Relaxed structures from a DFT study of N on O's site in amorphous In-Ga-Zn oxide (In:Ga:Zn = 2:3:1)

They can include metastable forms and reference structures, such as a clean host or a free molecule. Learned potentials proposed many of the starting structures, and made any amorphous part.

A periodic cell (Ga36In24NO101Zn12, charge +1), relaxed in r2SCAN:
174
Lattice="12.9451 0 0 0 12.9451 0 0 0 12.9451" pbc="T T T"
O 10.92 12.909 0.011
In 0.102 3.296 0.118
Ga 3.545 9.166 0.056
In 9.973 10.977 0.07
O 0.432 1.226 0.332
In 2.923 5.694 0.251
Ga 12.8 6.732 0.331
O 10.216 8.966 0.36
O 5.675 0.124 0.502
In 7.725 0.356 0.625
O 0.815 11.545 0.611
O 7.019 3.328 0.703
Zn 5.176 3.243 0.835
O 6.431 6.418 0.924
O 9.269 1.826 1.15
O 1.687 4.12 1.069
O 7.032 9.299 1.334
O 1.461 6.886 1.389
In 1.999 0.562 1.468
O 0.029 9.182 1.456
O 3.857 2.074 1.586
O 4.2 4.746 1.666
In 8.115 7.528 1.701
O 8.59 11.722 1.814
In 11.171 1.097 1.854
O 8.883 5.255 1.916
O 11.715 6.889 1.883
Ga 11.126 8.701 1.943
O 3.163 9.362 1.918
O 11.888 3.042 1.957
In 10.901 4.946 2.238
O 11.089 10.695 2.183
Ga 7.932 2.768 2.268
Ga 12.906 11.142 2.255
Ga 2.837 3.502 2.41
In 5.135 0.55 2.532
Ga 1.512 8.608 2.507
O 7.087 1.175 2.557
Ga 7.195 10.639 2.555
Zn 5.535 5.857 2.675
O 12.821 12.938 2.801
O 3.186 12.481 2.857
O 9.604 8.36 2.962
O 5.547 11.342 3.001
Zn 0.87 5.893 3.108
Ga 3.803 10.691 3.074
O 1.832 2.034 3.212
O 1.084 10.294 3.44
O 6.5 4.133 3.506
Zn 0.154 2.982 3.629
O 9.005 3.327 3.698
O 7.245 6.72 3.651
In 9.846 11.576 3.67
O 10.459 0.645 3.782
O 2.245 4.671 3.78
O 12.346 4.793 3.807
Ga 8.236 5.112 3.799
O 1.124 7.611 4.016
O 8.174 10.472 4.14
O 4.531 6.568 4.261
O 4.776 1.67 4.406
O 9.833 5.912 4.556
Ga 12.354 0.09 4.672
Ga 9.773 7.768 4.68
In 2.749 0.864 4.797
Ga 5.54 3.344 4.843
O 3.352 10.193 4.828
Ga 3.232 5.554 5.039
O 11.502 11.427 5.02
In 9.394 1.847 5.212
O 12.621 1.853 5.179
O 11.298 8.672 5.247
Ga 1.571 10.728 5.154
O 1.161 12.499 5.346
O 7.818 0.43 5.375
O 5.909 9.247 5.423
In 6.086 7.164 5.504
Ga 0.119 8.039 5.495
In 11.412 4.987 5.695
O 4.244 4.203 5.83
Ga 7.59 9.912 5.793
O 8.4 8.075 5.917
O 4.056 12.489 5.944
In 5.888 0.674 6.084
Ga 4.737 10.618 6.068
O 6.556 2.774 6.295
O 10.174 3.432 6.324
O 12.593 6.559 6.413
O 0.831 9.565 6.425
O 2.371 6.253 6.521
O 10.09 0.399 6.634
O 7.284 5.586 6.564
O 6.515 11.445 6.583
O 2.374 1.967 6.727
Ga 0.493 2.296 6.782
In 11.324 10.258 6.75
O 0.081 4.069 6.885
O 9.037 10.578 6.871
Ga 8.45 12.407 6.864
Ga 8.454 6.804 7.358
Zn 3.415 3.584 7.53
Ga 6.62 4.13 7.552
Ga 0.901 5.601 7.574
O 5.348 7.328 7.577
O 10.097 5.991 7.69
Zn 3.109 0.342 7.786
Zn 3.558 6.881 7.861
O 4.364 10.216 7.903
O 5.117 0.607 8.085
O 12.703 1.404 8.208
In 9.964 3.903 8.289
O 10.932 8.696 8.373
In 2.225 9.886 8.41
O 1.926 11.913 8.358
O 7.925 0.209 8.515
Zn 10.065 0.675 8.486
Zn 5.672 11.642 8.474
O 5.056 4.227 8.557
O 2.233 4.67 8.698
O 7.921 7.901 8.698
N 11.553 11.315 8.674
O 7.943 3.815 8.813
Ga 11.313 6.919 8.836
Zn 0.169 12.49 8.796
In 9.009 9.671 8.903
O 0.179 6.612 8.983
In 5.923 8.6 9.105
O 10.191 11.77 9.112
O 2.955 8.073 9.225
O 7.047 10.479 9.352
O 9.953 2.165 9.583
O 11.586 4.332 9.566
O 3.248 1.558 9.703
O 0.562 9.462 9.653
Ga 5.071 1.309 9.791
In 12.293 2.375 9.962
Ga 11.77 9.949 9.98
Ga 8.129 2.696 10.338
Ga 5.309 4.288 10.399
In 7.708 12.309 10.376
O 6.16 2.605 10.534
Ga 2.169 4.446 10.506
In 1.287 7.676 10.503
O 10.573 6.553 10.563
O 5.503 12.614 10.596
O 0.387 0.373 10.692
O 10.036 9.467 10.74
Ga 2.059 1.213 11.051
O 1.206 2.945 11.066
Ga 10.833 4.762 11.241
O 6.194 8.477 11.193
O 6.339 5.512 11.267
O 3.781 4.33 11.429
O 8.257 1.129 11.479
O 9.077 3.975 11.474
O 1.535 5.86 11.563
O 12.08 10.829 11.728
O 11.46 2.803 11.81
Ga 10.066 7.888 11.761
O 12.532 8.01 11.976
O 2.015 9.19 12.034
Zn 9.918 1.837 12.23
Ga 5.789 7.018 12.212
O 8.021 11.367 12.187
Ga 4.577 12.315 12.214
Ga 12.705 12.601 12.327
O 2.949 0.251 12.358
Zn 6.642 9.924 12.443
O 8.737 6.963 12.643
Ga 0.373 9.728 12.611
O 4.706 10.516 12.577
O 4.057 7.403 12.72
In 7.867 5.053 12.812
O 11.843 5.154 12.846

A periodic cell (Ga36In24NO101Zn12, charge +1), relaxed in HSE06:
174
Lattice="12.9451 0 0 0 12.9451 0 0 0 12.9451" pbc="T T T"
Ga 3.529 9.157 0.046
In 0.11 3.272 0.113
In 9.961 11.01 0.124
O 10.939 12.913 0.053
In 2.901 5.699 0.245
O 0.511 1.227 0.294
Ga 12.803 6.731 0.322
O 10.217 9.006 0.35
O 5.678 0.097 0.51
In 7.714 0.37 0.627
O 0.807 11.543 0.61
O 7.021 3.357 0.718
Zn 5.176 3.272 0.842
O 6.46 6.418 0.935
O 1.682 4.119 1.058
O 9.25 1.832 1.152
O 1.45 6.885 1.379
O 0.016 9.181 1.444
O 7.061 9.301 1.358
In 2.044 0.586 1.451
O 3.867 2.087 1.591
O 4.189 4.766 1.654
In 8.124 7.525 1.715
O 8.591 11.745 1.818
In 11.116 1.098 1.885
O 11.885 3.016 1.935
O 8.913 5.205 1.933
O 11.704 6.889 1.855
Ga 11.121 8.701 1.927
O 3.151 9.369 1.904
In 10.932 4.941 2.174
O 11.086 10.691 2.204
Ga 12.898 11.161 2.244
Ga 7.921 2.782 2.279
Ga 2.834 3.518 2.402
In 5.137 0.555 2.533
O 7.07 1.19 2.535
Ga 1.498 8.623 2.492
Ga 7.204 10.654 2.561
Zn 5.546 5.846 2.691
O 12.778 0.006 2.792
O 3.197 12.489 2.828
O 9.616 8.341 2.961
Ga 3.807 10.699 3.047
O 5.548 11.345 2.982
Zn 0.868 5.903 3.121
O 1.845 2.042 3.209
O 1.07 10.304 3.42
O 6.496 4.14 3.52
Zn 0.145 2.965 3.615
O 7.272 6.71 3.65
O 8.968 3.302 3.735
In 9.862 11.57 3.688
O 10.425 0.639 3.8
O 2.263 4.698 3.769
O 12.33 4.782 3.772
Ga 8.262 5.103 3.804
O 1.103 7.632 3.998
O 8.185 10.489 4.141
O 4.563 6.562 4.294
O 4.781 1.672 4.403
O 9.824 5.915 4.602
Ga 12.37 0.087 4.667
Ga 9.77 7.766 4.684
In 2.755 0.88 4.794
O 3.35 10.209 4.793
Ga 5.542 3.341 4.852
Ga 3.248 5.553 5.046
O 11.497 11.447 5.046
Ga 1.572 10.728 5.129
In 9.381 1.841 5.238
O 12.629 1.844 5.176
O 11.286 8.68 5.254
O 1.178 12.499 5.306
O 7.786 0.453 5.412
O 5.909 9.255 5.401
In 6.119 7.185 5.502
Ga 0.106 8.052 5.484
In 11.424 4.976 5.676
O 4.228 4.184 5.821
Ga 7.58 9.927 5.788
O 8.39 8.078 5.919
O 4.061 12.504 5.913
Ga 4.721 10.624 6.045
In 5.866 0.682 6.101
O 6.526 2.782 6.321
O 10.193 3.427 6.326
O 12.619 6.545 6.367
O 0.827 9.574 6.399
O 2.405 6.251 6.537
O 7.269 5.606 6.585
O 6.509 11.434 6.583
O 10.046 0.411 6.662
O 2.367 1.957 6.72
Ga 0.494 2.3 6.781
O 0.097 4.074 6.849
In 11.32 10.258 6.753
O 9.026 10.58 6.87
Ga 8.421 12.405 6.877
Ga 8.482 6.795 7.346
Zn 3.41 3.605 7.531
Ga 6.619 4.142 7.566
Ga 0.907 5.603 7.56
O 5.389 7.397 7.601
O 10.11 5.975 7.69
Zn 3.097 0.33 7.78
Zn 3.581 6.991 7.825
O 4.285 10.262 7.843
O 5.104 0.571 8.093
O 12.701 1.429 8.214
In 9.969 3.893 8.282
O 10.925 8.69 8.328
In 2.203 9.913 8.411
O 1.891 11.924 8.351
O 7.911 0.17 8.547
Zn 10.02 0.653 8.52
Zn 5.654 11.584 8.462
O 5.06 4.259 8.566
O 2.192 4.63 8.694
O 8.004 7.869 8.722
N 11.535 11.312 8.665
O 7.953 3.82 8.811
Ga 11.298 6.927 8.833
Zn 0.143 12.509 8.799
In 9.039 9.673 8.89
O 0.162 6.61 8.96
O 10.196 11.743 9.102
O 2.901 8.099 9.204
In 6.05 8.524 9.172
O 7.053 10.439 9.353
O 9.933 2.168 9.584
O 11.574 4.311 9.568
O 3.251 1.536 9.729
O 0.548 9.464 9.657
Ga 5.065 1.28 9.791
In 12.303 2.381 9.968
Ga 11.774 9.975 9.993
Ga 8.129 2.69 10.329
Ga 5.31 4.278 10.403
In 7.678 12.291 10.399
O 6.157 2.592 10.502
Ga 2.165 4.445 10.499
In 1.261 7.675 10.478
O 10.582 6.544 10.565
O 5.505 12.595 10.606
O 0.379 0.378 10.698
O 10.065 9.436 10.71
Ga 2.051 1.206 11.069
O 1.209 2.945 11.065
Ga 10.836 4.758 11.236
O 6.231 8.438 11.237
O 6.337 5.492 11.295
O 3.777 4.341 11.417
O 8.248 1.123 11.486
O 9.083 3.962 11.486
O 1.543 5.874 11.543
O 12.081 10.843 11.729
O 11.47 2.791 11.808
Ga 10.11 7.89 11.771
O 12.507 8.005 11.974
O 1.994 9.168 12.037
Zn 9.896 1.879 12.238
Ga 5.778 6.988 12.243
O 8.033 11.358 12.189
Ga 4.583 12.294 12.22
Ga 12.71 12.609 12.341
O 2.967 0.237 12.357
Zn 6.649 9.913 12.475
Ga 0.36 9.73 12.605
O 4.703 10.491 12.561
O 8.819 6.934 12.698
O 4.056 7.395 12.737
In 7.89 5.057 12.82
O 11.857 5.139 12.845

A periodic cell (Ga36In24O102Zn12), relaxed in r2SCAN:
174
Lattice="12.9451 0 0 0 12.9451 0 0 0 12.9451" pbc="T T T"
Ga 3.519 9.174 0.031
In 0.104 3.268 0.121
In 9.91 11.013 0.1
Zn 5.319 2.407 0.188
Ga 12.838 6.699 0.208
O 10.989 12.797 0.179
O 0.53 1.219 0.34
In 2.926 5.691 0.274
O 10.176 9.016 0.338
O 5.682 0.293 0.425
O 0.802 11.514 0.58
In 7.781 0.346 0.664
O 6.98 3.271 0.775
O 6.485 6.369 0.937
O 1.667 4.115 1.122
O 9.251 1.836 1.281
O 7.094 9.241 1.327
O 1.448 6.894 1.358
O 0.003 9.177 1.392
In 2.087 0.615 1.473
O 3.92 2.032 1.53
O 4.172 4.818 1.703
In 8.17 7.454 1.662
O 11.704 6.875 1.755
O 8.614 11.7 1.845
In 11.158 1.102 1.89
O 8.907 5.2 1.94
Ga 11.128 8.681 1.903
O 3.116 9.358 1.875
O 11.915 3.034 1.978
In 10.944 4.953 2.203
Ga 12.88 11.152 2.217
O 11.088 10.633 2.271
Ga 7.819 2.756 2.369
Ga 2.987 3.509 2.36
Ga 1.469 8.596 2.453
In 5.147 0.524 2.597
O 7.098 1.085 2.623
Ga 7.238 10.576 2.55
Zn 5.557 5.745 2.682
O 3.213 12.446 2.825
O 12.837 12.938 2.801
O 9.616 8.3 2.938
O 5.564 11.284 2.871
Zn 0.987 5.828 3.044
Ga 3.815 10.661 3.012
O 1.941 2.028 3.217
O 1.003 10.254 3.41
Zn 0.273 3.003 3.603
O 6.521 4.083 3.58
O 7.277 6.667 3.67
In 9.879 11.554 3.736
O 10.492 0.62 3.843
O 8.975 3.275 3.769
O 2.296 4.604 3.829
O 12.401 4.81 3.779
Ga 8.276 5.071 3.819
O 1.12 7.574 3.96
O 8.193 10.44 4.151
O 4.593 6.514 4.329
O 4.791 1.702 4.452
O 9.857 5.891 4.574
Ga 12.417 0.103 4.66
Ga 9.748 7.743 4.669
O 3.286 10.057 4.717
In 2.826 0.839 4.822
Ga 5.566 3.337 4.952
Ga 3.275 5.507 5.08
Ga 1.553 10.697 5.085
O 11.569 11.456 5.092
O 12.691 1.864 5.17
O 11.292 8.631 5.211
In 9.408 1.815 5.276
O 1.238 12.481 5.319
Ga 0.113 7.998 5.416
O 5.943 9.261 5.413
O 7.884 0.37 5.479
In 6.155 7.137 5.527
O 4.334 12.319 5.558
In 11.456 4.971 5.658
Ga 7.625 9.916 5.83
O 8.364 8.016 5.925
Ga 4.657 10.511 5.939
O 4.288 4.208 5.966
In 5.949 0.592 6.131
O 10.224 3.432 6.32
O 6.607 2.717 6.364
O 12.6 6.564 6.413
O 0.79 9.546 6.375
O 2.379 6.294 6.506
O 10.088 0.414 6.741
O 2.39 1.962 6.735
O 7.295 5.53 6.691
In 11.406 10.207 6.731
Ga 0.511 2.296 6.797
O 9.22 10.468 6.772
O 6.78 11.406 6.826
O 0.082 4.068 6.921
Ga 8.563 12.299 6.969
Ga 8.489 6.768 7.398
Ga 0.926 5.616 7.556
O 5.384 7.291 7.637
Zn 3.47 3.542 7.654
Ga 6.715 4.019 7.676
O 10.159 6.007 7.689
O 4.233 10.152 7.711
Zn 3.561 6.945 7.834
O 4.954 0.432 7.998
Zn 3.011 0.474 7.961
O 12.756 1.379 8.239
O 1.993 11.871 8.247
In 10.078 3.861 8.287
In 2.182 9.839 8.301
O 11.002 8.849 8.378
Zn 5.473 11.482 8.493
Zn 10.58 0.253 8.557
O 11.668 11.479 8.588
O 5.168 3.884 8.726
O 2.241 4.716 8.699
O 8.022 7.917 8.722
Ga 11.345 7.031 8.755
O 8.08 3.826 8.924
In 8.89 9.817 8.896
O 8.94 12.011 8.903
Zn 0.366 12.496 8.875
O 0.182 6.625 8.968
O 7.073 1.226 9.238
O 2.907 8.075 9.216
In 6.013 8.441 9.222
O 10.088 1.946 9.403
O 6.829 10.381 9.45
O 0.523 9.533 9.578
Ga 5.209 1.315 9.724
O 3.267 1.574 9.651
O 11.589 4.282 9.668
Ga 11.733 10.083 9.904
In 12.26 2.308 10.041
Ga 8.311 2.317 10.068
In 7.533 12.386 10.404
Ga 2.01 4.584 10.51
O 10.575 6.674 10.464
In 1.235 7.753 10.486
O 5.343 12.513 10.54
Ga 5.196 4.214 10.573
O 0.466 0.37 10.706
O 10 9.589 10.69
Ga 2.121 1.276 11.05
O 1.213 2.986 11.063
O 5.518 2.513 11.189
Ga 10.783 4.951 11.212
O 6.321 5.465 11.288
O 6.255 8.39 11.288
O 3.621 4.676 11.379
O 9.196 3.979 11.515
O 8.341 1.152 11.598
O 1.342 5.953 11.642
O 12.104 10.901 11.618
Ga 10.085 7.968 11.726
O 11.523 2.477 11.922
O 12.455 8.064 11.934
O 1.988 9.21 11.995
O 7.943 11.403 12.217
Ga 4.572 12.311 12.204
Ga 5.76 6.946 12.275
O 2.974 0.279 12.353
Zn 9.747 2.264 12.419
Ga 12.716 12.65 12.36
Zn 6.64 9.904 12.461
O 8.881 6.859 12.633
Ga 0.34 9.78 12.568
O 4.712 10.53 12.648
O 4.045 7.421 12.729
In 7.84 4.96 12.812
O 11.831 5.106 12.78

A periodic cell (Ga36In24NO101Zn12, net moment 1 μB), relaxed in r2SCAN:
174
Lattice="12.9451 0 0 0 12.9451 0 0 0 12.9451" pbc="T T T"
Ga 3.475 9.202 0.02
In 12.931 3.463 0.176
In 2.842 5.704 0.246
O 0.245 1.299 0.318
O 10.264 9.161 0.315
O 11.896 5.29 0.374
O 5.699 0.121 0.455
In 7.783 0.245 0.612
O 7.11 3.44 0.574
Ga 12.739 6.89 0.64
O 0.756 11.601 0.561
O 9.341 1.783 0.911
O 6.466 6.454 0.903
Zn 5.319 3.446 1.023
O 1.753 4.036 1.013
O 0.06 9.252 1.408
O 6.895 9.299 1.414
In 1.84 0.612 1.504
O 1.467 6.907 1.506
In 11.194 1.107 1.736
O 4.03 2.219 1.704
O 4.183 4.895 1.672
In 8.108 7.594 1.668
O 8.898 5.388 1.879
O 3.139 9.422 1.88
Ga 8.095 2.772 2.007
O 11.849 3.058 2.037
Ga 10.98 8.921 1.998
O 8.479 11.757 1.961
O 11.65 7.174 2.152
Ga 12.899 11.143 2.231
In 10.925 5.094 2.33
Ga 2.865 3.538 2.413
In 5.191 0.596 2.48
O 7.152 1.28 2.469
Ga 1.508 8.652 2.521
O 11.141 10.716 2.477
Ga 7.17 10.626 2.64
Zn 5.506 5.973 2.712
O 12.822 0.014 2.767
O 3.173 12.55 2.802
O 9.444 8.485 2.98
Ga 3.782 10.762 3.014
O 5.523 11.398 3.023
O 1.823 2.056 3.18
Zn 0.903 5.923 3.299
O 6.449 4.211 3.423
O 1.098 10.339 3.429
O 8.998 3.401 3.5
Zn 0.106 3.026 3.64
O 10.427 0.752 3.699
Ga 8.187 5.159 3.687
O 7.216 6.773 3.673
In 9.74 11.701 3.694
O 2.286 4.654 3.821
O 12.336 4.856 3.916
O 1.184 7.679 4.063
O 8.153 10.491 4.231
O 4.537 6.587 4.335
O 4.896 1.602 4.425
O 9.802 5.931 4.511
Ga 12.376 0.128 4.636
Ga 9.722 7.793 4.645
In 2.808 0.869 4.744
Ga 5.628 3.315 4.769
O 3.363 10.244 4.77
In 9.217 1.943 4.983
Ga 3.311 5.486 5.097
Ga 1.593 10.747 5.145
O 12.603 1.87 5.16
O 11.286 8.706 5.19
O 11.288 11.698 5.206
O 1.168 12.514 5.3
O 7.979 0.351 5.46
Ga 0.107 8.065 5.487
O 5.923 9.201 5.484
In 6.107 7.137 5.581
O 4.359 4.129 5.826
In 11.297 5.022 5.85
Ga 7.582 9.948 5.867
O 8.437 8.125 5.98
Ga 4.724 10.607 6.017
O 4.049 12.522 6.025
O 6.82 2.784 6.108
In 5.941 0.689 6.165
O 10.088 3.336 6.205
O 0.837 9.591 6.4
O 2.447 6.241 6.53
O 12.63 6.609 6.45
O 6.417 11.45 6.468
O 2.38 1.972 6.588
O 7.35 5.555 6.612
Ga 0.555 2.341 6.705
In 11.3 10.246 6.68
O 0.113 4.096 6.807
O 9.004 10.682 7.045
Ga 8.454 12.522 7.094
O 9.927 0.652 7.359
Ga 8.541 6.768 7.353
Zn 3.672 3.329 7.537
Ga 6.782 4.014 7.518
Ga 0.978 5.573 7.508
O 10.191 6.026 7.518
O 5.356 7.265 7.644
Zn 3.089 0.372 7.691
O 4.847 1.506 7.829
O 4.332 10.207 7.835
Zn 3.638 6.571 8.024
In 9.947 2.651 8.13
O 12.922 1.448 8.183
O 10.991 8.713 8.296
O 2.057 11.839 8.343
O 7.202 0.043 8.412
In 2.295 9.769 8.356
Zn 5.752 11.45 8.406
O 5.236 4.359 8.521
N 11.828 11.342 8.471
O 2.401 4.643 8.647
O 7.999 3.21 8.727
Ga 11.365 6.865 8.678
Zn 0.385 12.561 8.721
O 8.004 7.776 8.772
O 0.187 6.41 9.007
In 8.986 9.594 9.006
Zn 10.618 12.75 8.986
O 11.251 3.96 9.145
O 2.979 7.943 9.239
In 5.989 8.409 9.208
O 6.976 10.301 9.392
O 0.61 9.313 9.543
Ga 4.966 1.362 9.662
O 3.136 1.518 9.705
Ga 11.851 9.908 9.741
O 10.48 1.43 9.928
In 12.415 2.369 9.976
O 9.505 11.548 9.985
Ga 5.258 4.411 10.369
In 7.551 12.293 10.37
Ga 7.754 2.717 10.517
Ga 2.165 4.467 10.46
O 10.684 6.414 10.465
In 1.279 7.587 10.492
O 5.329 12.65 10.467
O 5.901 2.656 10.63
O 0.451 0.385 10.678
Ga 10.571 4.599 10.749
O 10.258 9.223 10.68
Ga 2.061 1.274 11.125
O 1.204 2.991 11.099
O 6.339 5.596 11.236
O 8.868 4.008 11.264
O 6.167 8.478 11.29
O 8.117 1.132 11.411
O 3.758 4.473 11.391
O 1.477 5.819 11.549
O 12.182 10.83 11.508
O 11.389 3.161 11.735
Ga 10.42 7.761 11.845
Zn 10.037 1.64 11.901
O 1.937 9.144 11.996
O 12.433 7.941 12.064
In 9.992 10.899 12.153
O 7.886 11.362 12.236
Ga 4.528 12.396 12.19
Ga 5.701 7.018 12.259
Ga 12.689 12.614 12.257
O 2.917 0.365 12.477
Zn 6.532 9.948 12.544
O 4.6 10.576 12.519
O 8.936 7.012 12.65
Ga 0.317 9.734 12.568
O 3.981 7.429 12.742
In 7.953 5.189 12.754
O 10.877 12.835 12.764

A periodic cell (Ga36In24NO101Zn12, net moment 1 μB), relaxed in HSE06:
174
Lattice="12.9451 0 0 0 12.9451 0 0 0 12.9451" pbc="T T T"
Ga 3.465 9.198 0.009
In 12.926 3.454 0.19
In 2.828 5.703 0.231
O 0.233 1.296 0.336
O 10.262 9.178 0.297
O 11.935 5.291 0.394
O 5.695 0.092 0.461
In 7.773 0.231 0.608
O 7.133 3.463 0.601
Ga 12.745 6.905 0.637
O 0.742 11.601 0.556
O 9.341 1.755 0.908
O 6.482 6.436 0.926
O 1.75 4.043 1.01
Zn 5.348 3.485 1.076
O 0.059 9.25 1.387
O 6.907 9.291 1.437
In 1.812 0.59 1.512
O 1.469 6.914 1.496
In 11.185 1.104 1.74
O 4.06 2.25 1.729
O 4.172 4.927 1.664
In 8.103 7.58 1.685
O 8.924 5.367 1.892
O 3.133 9.427 1.863
Ga 8.114 2.746 2.005
O 11.83 3.049 2.033
Ga 10.96 8.916 1.98
O 8.469 11.758 1.96
O 11.644 7.186 2.133
Ga 12.885 11.13 2.214
In 10.946 5.11 2.31
O 7.136 1.273 2.432
Ga 2.866 3.545 2.401
In 5.185 0.602 2.47
Ga 1.504 8.655 2.505
O 11.138 10.694 2.483
Ga 7.165 10.633 2.648
Zn 5.497 5.967 2.748
O 3.171 12.556 2.778
O 12.798 12.944 2.759
O 9.442 8.466 2.98
Ga 3.776 10.77 2.989
O 5.515 11.401 3.006
O 1.821 2.054 3.162
Zn 0.923 5.926 3.308
O 1.093 10.339 3.401
O 8.962 3.368 3.522
O 6.431 4.221 3.45
Zn 0.088 3.013 3.636
O 10.406 0.738 3.69
Ga 8.196 5.136 3.68
O 7.236 6.759 3.676
In 9.746 11.694 3.674
O 2.313 4.665 3.817
O 12.337 4.858 3.89
O 1.171 7.694 4.051
O 8.163 10.501 4.227
O 4.901 1.597 4.415
O 4.572 6.568 4.406
O 9.795 5.921 4.529
Ga 12.389 0.108 4.63
Ga 9.713 7.779 4.647
In 2.806 0.88 4.723
O 3.356 10.242 4.736
Ga 5.62 3.304 4.785
In 9.24 1.926 5.001
Ga 3.333 5.453 5.119
Ga 1.591 10.736 5.114
O 12.6 1.848 5.153
O 11.269 8.687 5.211
O 11.283 11.695 5.2
O 1.179 12.502 5.266
O 7.955 0.379 5.479
Ga 0.099 8.062 5.483
O 5.925 9.212 5.456
In 6.171 7.162 5.575
O 4.329 4.077 5.839
In 11.314 5.022 5.835
Ga 7.572 9.969 5.855
O 8.419 8.116 5.984
Ga 4.713 10.621 5.977
O 4.05 12.529 5.961
O 6.787 2.782 6.137
In 5.922 0.691 6.162
O 10.107 3.33 6.202
O 12.673 6.586 6.42
O 0.808 9.609 6.374
O 6.41 11.45 6.457
O 2.355 1.94 6.572
O 2.475 6.209 6.562
Ga 0.542 2.334 6.704
O 7.343 5.562 6.652
In 11.303 10.243 6.662
O 0.11 4.089 6.762
O 9.001 10.687 7.033
Ga 8.435 12.528 7.093
Ga 8.572 6.75 7.347
O 9.895 0.671 7.358
Ga 6.773 4.007 7.537
Ga 0.985 5.533 7.526
O 10.227 6.037 7.497
Zn 3.1 0.34 7.639
Zn 3.627 3.331 7.575
O 5.454 7.36 7.676
O 4.824 1.435 7.848
O 4.252 10.28 7.764
Zn 3.658 6.897 7.867
In 9.96 2.663 8.128
O 12.874 1.482 8.191
O 11.005 8.726 8.291
In 2.272 9.855 8.387
Zn 5.76 11.37 8.391
O 2.028 11.894 8.382
O 7.194 12.937 8.428
O 5.234 4.332 8.536
N 11.823 11.337 8.465
O 2.264 4.483 8.643
O 8.015 3.207 8.726
Ga 11.364 6.871 8.686
O 8.131 7.739 8.811
Zn 0.367 12.622 8.769
O 0.188 6.433 8.988
In 9.021 9.614 8.977
Zn 10.596 12.788 8.976
O 11.247 3.971 9.152
O 2.94 8.026 9.215
In 6.167 8.298 9.318
O 6.999 10.249 9.386
O 0.6 9.335 9.552
Ga 4.961 1.343 9.681
Ga 11.844 9.907 9.75
O 3.156 1.585 9.779
O 10.496 1.463 9.934
In 12.415 2.401 9.992
O 9.515 11.541 9.962
Ga 5.254 4.394 10.376
In 7.552 12.28 10.368
Ga 7.763 2.708 10.509
Ga 2.156 4.444 10.456
O 10.685 6.416 10.467
In 1.276 7.596 10.464
O 5.331 12.64 10.491
O 5.917 2.648 10.621
O 0.45 0.408 10.702
Ga 10.558 4.602 10.748
O 10.26 9.226 10.672
O 1.18 2.994 11.144
Ga 2.062 1.291 11.16
O 6.323 5.596 11.245
O 8.855 4.019 11.258
O 8.122 1.121 11.399
O 3.748 4.478 11.376
O 6.221 8.444 11.359
O 1.503 5.841 11.514
O 12.178 10.835 11.504
O 11.38 3.185 11.747
Ga 10.415 7.768 11.842
Zn 10.04 1.637 11.899
O 1.931 9.141 11.985
O 12.425 7.94 12.059
In 9.993 10.903 12.133
O 7.897 11.362 12.225
Ga 4.519 12.386 12.197
Ga 5.693 6.991 12.304
Ga 12.681 12.618 12.263
O 2.909 0.357 12.501
O 4.597 10.562 12.506
Ga 0.311 9.728 12.551
Zn 6.535 9.957 12.58
O 8.96 6.996 12.682
O 3.978 7.426 12.745
In 7.965 5.19 12.759
O 10.875 12.825 12.764
